Relaxed crystal structures

Ni16Ge15Sb (Pm), relaxed in r2SCAN:
{"group": "Pm", "cell": {"a": 7.907, "b": 6.975, "c": 7.907, "beta": 95.62}, "sites": [["Sb", "1a", 0.8038, 0, 0.3958], ["Ge", "1a", 0.3029, 0, 0.8884], ["Ge", "1a", 0.8889, 0, 0.8031], ["Ge", "1a", 0.3928, 0, 0.3025], ["Ge", "1b", 0.803, 0.5, 0.3899], ["Ge", "1b", 0.301, 0.5, 0.8887], ["Ge", "1b", 0.8882, 0.5, 0.8129], ["Ge", "1b", 0.3832, 0.5, 0.2994], ["Ge", "2c", 0.198, 0.2515, 0.6119], ["Ge", "2c", 0.6953, 0.253, 0.1061], ["Ge", "2c", 0.113, 0.2504, 0.1964], ["Ge", "2c", 0.6081, 0.2524, 0.6991], ["Ni", "1a", 0.9051, 0, 0.0971], ["Ni", "1a", 0.4043, 0, 0.6008], ["Ni", "1a", 0.1144, 0, 0.4036], ["Ni", "1a", 0.5989, 0, 0.9033], ["Ni", "1b", 0.9053, 0.5, 0.1057], ["Ni", "1b", 0.4041, 0.5, 0.598], ["Ni", "1b", 0.0995, 0.5, 0.4057], ["Ni", "1b", 0.5964, 0.5, 0.9063], ["Ni", "2c", 0.0957, 0.2479, 0.9011], ["Ni", "2c", 0.5881, 0.2613, 0.4019], ["Ni", "2c", 0.9017, 0.2622, 0.6043], ["Ni", "2c", 0.4003, 0.2489, 0.0936]]}

Ni16Ge15Te (Pm), relaxed in r2SCAN:
{"group": "Pm", "cell": {"a": 7.913, "b": 7.02, "c": 7.918, "beta": 96.6}, "sites": [["Te", "1a", 0.8133, 0, 0.4027], ["Ge", "1a", 0.3029, 0, 0.8869], ["Ge", "1a", 0.8888, 0, 0.8082], ["Ge", "1a", 0.3952, 0, 0.3009], ["Ge", "1b", 0.8041, 0.5, 0.3925], ["Ge", "1b", 0.3001, 0.5, 0.8873], ["Ge", "1b", 0.8867, 0.5, 0.8168], ["Ge", "1b", 0.3889, 0.5, 0.2994], ["Ge", "2c", 0.1942, 0.2516, 0.6077], ["Ge", "2c", 0.6957, 0.2545, 0.1045], ["Ge", "2c", 0.1161, 0.2525, 0.1928], ["Ge", "2c", 0.6039, 0.2531, 0.7004], ["Ni", "1a", 0.9038, 0, 0.1018], ["Ni", "1a", 0.4019, 0, 0.6016], ["Ni", "1a", 0.1218, 0, 0.3958], ["Ni", "1a", 0.5992, 0, 0.9044], ["Ni", "1b", 0.9049, 0.5, 0.1092], ["Ni", "1b", 0.4014, 0.5, 0.5978], ["Ni", "1b", 0.1028, 0.5, 0.4018], ["Ni", "1b", 0.5945, 0.5, 0.9071], ["Ni", "2c", 0.0974, 0.2475, 0.8976], ["Ni", "2c", 0.5908, 0.2581, 0.4015], ["Ni", "2c", 0.8953, 0.2641, 0.6098], ["Ni", "2c", 0.4018, 0.2488, 0.0928]]}

Ni16Ge15Bi (Pm), relaxed in r2SCAN:
{"group": "Pm", "cell": {"a": 7.952, "b": 6.964, "c": 7.963, "beta": 95.93}, "sites": [["Bi", "1a", 0.8075, 0, 0.4019], ["Ge", "1a", 0.3052, 0, 0.8877], ["Ge", "1a", 0.8897, 0, 0.8018], ["Ge", "1a", 0.3975, 0, 0.3033], ["Ge", "1b", 0.803, 0.5, 0.3913], ["Ge", "1b", 0.3014, 0.5, 0.8877], ["Ge", "1b", 0.889, 0.5, 0.8241], ["Ge", "1b", 0.378, 0.5, 0.2986], ["Ge", "2c", 0.1966, 0.2511, 0.6113], ["Ge", "2c", 0.6937, 0.2531, 0.1052], ["Ge", "2c", 0.1131, 0.2494, 0.1948], ["Ge", "2c", 0.6075, 0.2543, 0.6989], ["Ni", "1a", 0.9048, 0, 0.0921], ["Ni", "1a", 0.4052, 0, 0.6017], ["Ni", "1a", 0.1255, 0, 0.4002], ["Ni", "1a", 0.5992, 0, 0.9019], ["Ni", "1b", 0.9045, 0.5, 0.1121], ["Ni", "1b", 0.4017, 0.5, 0.598], ["Ni", "1b", 0.0992, 0.5, 0.4052], ["Ni", "1b", 0.5957, 0.5, 0.9078], ["Ni", "2c", 0.0983, 0.2458, 0.9013], ["Ni", "2c", 0.5833, 0.2691, 0.4024], ["Ni", "2c", 0.9019, 0.2745, 0.6126], ["Ni", "2c", 0.3999, 0.2486, 0.0936]]}

Ni16CdGe15 (Pm), relaxed in r2SCAN:
{"group": "Pm", "cell": {"a": 7.982, "b": 6.806, "c": 7.951, "beta": 94.8}, "sites": [["Cd", "1a", 0.8001, 0, 0.3976], ["Ge", "1a", 0.3062, 0, 0.8881], ["Ge", "1a", 0.8906, 0, 0.7913], ["Ge", "1a", 0.3977, 0, 0.3062], ["Ge", "1b", 0.8021, 0.5, 0.3875], ["Ge", "1b", 0.3046, 0.5, 0.8861], ["Ge", "1b", 0.8878, 0.5, 0.8183], ["Ge", "1b", 0.3678, 0.5, 0.2988], ["Ge", "2c", 0.1981, 0.2503, 0.6148], ["Ge", "2c", 0.693, 0.2475, 0.1144], ["Ge", "2c", 0.107, 0.2428, 0.1973], ["Ge", "2c", 0.6157, 0.2545, 0.692], ["Ni", "1a", 0.9019, 0, 0.0824], ["Ni", "1a", 0.4105, 0, 0.6009], ["Ni", "1a", 0.1199, 0, 0.4095], ["Ni", "1a", 0.5989, 0, 0.8992], ["Ni", "1b", 0.9053, 0.5, 0.1052], ["Ni", "1b", 0.4032, 0.5, 0.5992], ["Ni", "1b", 0.0944, 0.5, 0.4063], ["Ni", "1b", 0.5987, 0.5, 0.9092], ["Ni", "2c", 0.0966, 0.2477, 0.904], ["Ni", "2c", 0.5767, 0.2772, 0.3982], ["Ni", "2c", 0.9083, 0.2726, 0.6054], ["Ni", "2c", 0.3987, 0.2489, 0.0923]]}

Ni16TlGe15 (Pm), relaxed in r2SCAN:
{"group": "Pm", "cell": {"a": 7.964, "b": 6.883, "c": 7.951, "beta": 95.01}, "sites": [["Tl", "1a", 0.8028, 0, 0.3996], ["Ge", "1a", 0.3051, 0, 0.8882], ["Ge", "1a", 0.8905, 0, 0.7965], ["Ge", "1a", 0.3967, 0, 0.3039], ["Ge", "1b", 0.8013, 0.5, 0.3891], ["Ge", "1b", 0.3027, 0.5, 0.8865], ["Ge", "1b", 0.8884, 0.5, 0.819], ["Ge", "1b", 0.3715, 0.5, 0.2983], ["Ge", "2c", 0.1985, 0.2508, 0.6135], ["Ge", "2c", 0.6931, 0.2506, 0.1092], ["Ge", "2c", 0.1091, 0.2454, 0.1968], ["Ge", "2c", 0.6122, 0.2544, 0.6943], ["Ni", "1a", 0.9036, 0, 0.0853], ["Ni", "1a", 0.4084, 0, 0.6004], ["Ni", "1a", 0.1223, 0, 0.4069], ["Ni", "1a", 0.5987, 0, 0.9001], ["Ni", "1b", 0.9052, 0.5, 0.1067], ["Ni", "1b", 0.4028, 0.5, 0.5983], ["Ni", "1b", 0.0952, 0.5, 0.4066], ["Ni", "1b", 0.5968, 0.5, 0.9076], ["Ni", "2c", 0.0967, 0.2475, 0.9036], ["Ni", "2c", 0.5779, 0.2735, 0.3992], ["Ni", "2c", 0.9071, 0.2722, 0.6081], ["Ni", "2c", 0.3989, 0.2491, 0.0921]]}

LiNi16Ge15 (Pm), relaxed in r2SCAN:
{"group": "Pm", "cell": {"a": 7.948, "b": 6.752, "c": 7.914, "beta": 94.73}, "sites": [["Li", "1a", 0.7889, 0, 0.3913], ["Ge", "1a", 0.3065, 0, 0.8864], ["Ge", "1a", 0.8911, 0, 0.7847], ["Ge", "1a", 0.3969, 0, 0.3076], ["Ge", "1b", 0.8019, 0.5, 0.3835], ["Ge", "1b", 0.3063, 0.5, 0.8862], ["Ge", "1b", 0.8882, 0.5, 0.8108], ["Ge", "1b", 0.3675, 0.5, 0.2991], ["Ge", "2c", 0.1974, 0.2485, 0.6135], ["Ge", "2c", 0.6949, 0.2432, 0.1202], ["Ge", "2c", 0.1036, 0.241, 0.1975], ["Ge", "2c", 0.6192, 0.2528, 0.6896], ["Ni", "1a", 0.9019, 0, 0.0803], ["Ni", "1a", 0.4131, 0, 0.5997], ["Ni", "1a", 0.105, 0, 0.4101], ["Ni", "1a", 0.5998, 0, 0.9], ["Ni", "1b", 0.9053, 0.5, 0.0996], ["Ni", "1b", 0.4038, 0.5, 0.5999], ["Ni", "1b", 0.0937, 0.5, 0.4047], ["Ni", "1b", 0.6019, 0.5, 0.9096], ["Ni", "2c", 0.0962, 0.2487, 0.903], ["Ni", "2c", 0.5783, 0.2763, 0.3967], ["Ni", "2c", 0.907, 0.2673, 0.5962], ["Ni", "2c", 0.3986, 0.2476, 0.0928]]}

Ni16Ge15Te (Pm), relaxed in r2SCAN:
{"group": "Pm", "cell": {"a": 7.996, "b": 7.099, "c": 7.984, "beta": 100.43}, "sites": [["Te", "1a", 0.8332, 0, 0.4142], ["Ge", "1a", 0.3247, 0, 0.8839], ["Ge", "1a", 0.9036, 0, 0.8187], ["Ge", "1a", 0.371, 0, 0.3115], ["Ge", "1b", 0.7989, 0.5, 0.3985], ["Ge", "1b", 0.3317, 0.5, 0.8793], ["Ge", "1b", 0.9178, 0.5, 0.8399], ["Ge", "1b", 0.4034, 0.5, 0.3097], ["Ge", "2c", 0.1968, 0.2484, 0.5947], ["Ge", "2c", 0.6788, 0.2515, 0.1036], ["Ge", "2c", 0.0964, 0.2265, 0.1983], ["Ge", "2c", 0.6178, 0.2501, 0.6969], ["Ni", "1a", 0.8848, 0, 0.1129], ["Ni", "1a", 0.4066, 0, 0.605], ["Ni", "1b", 0.1694, 0.5, 0.0824], ["Ni", "1a", 0.6159, 0, 0.8939], ["Ni", "1b", 0.8761, 0.5, 0.1293], ["Ni", "1b", 0.4063, 0.5, 0.6025], ["Ni", "1b", 0.1038, 0.5, 0.3982], ["Ni", "1b", 0.6228, 0.5, 0.8926], ["Ni", "2c", 0.1198, 0.2331, 0.8798], ["Ni", "2c", 0.593, 0.2422, 0.4013], ["Ni", "2c", 0.8987, 0.2736, 0.6151], ["Ni", "2c", 0.3896, 0.2401, 0.1042]]}

Ni16Ge15Te (Amm2), relaxed in r2SCAN:
{"group": "Amm2", "cell": {"a": 7.274, "b": 9.788, "c": 12.585}, "sites": [["Ni", "4d", 0, 0.1242, 0], ["Ni", "4d", 0, 0.1249, 0.4977], ["Ni", "4e", 0.5, 0.1248, 0.4964], ["Ni", "4e", 0.5, 0.1263, 0.993], ["Ni", "8f", 0.241, 0.1277, 0.2523], ["Ni", "8f", 0.2506, 0.1244, 0.7458], ["Ge", "2a", 0, 0, 0.1658], ["Ge", "2a", 0, 0, 0.6642], ["Ge", "2b", 0.5, 0, 0.6631], ["Ge", "4c", 0.2469, 0, 0.9123], ["Ge", "4c", 0.2484, 0, 0.4172], ["Ge", "4d", 0, 0.244, 0.8331], ["Ge", "4e", 0.5, 0.2458, 0.8309], ["Ge", "8f", 0.2484, 0.2474, 0.5799], ["Te", "2b", 0.5, 0, 0.1658]]}
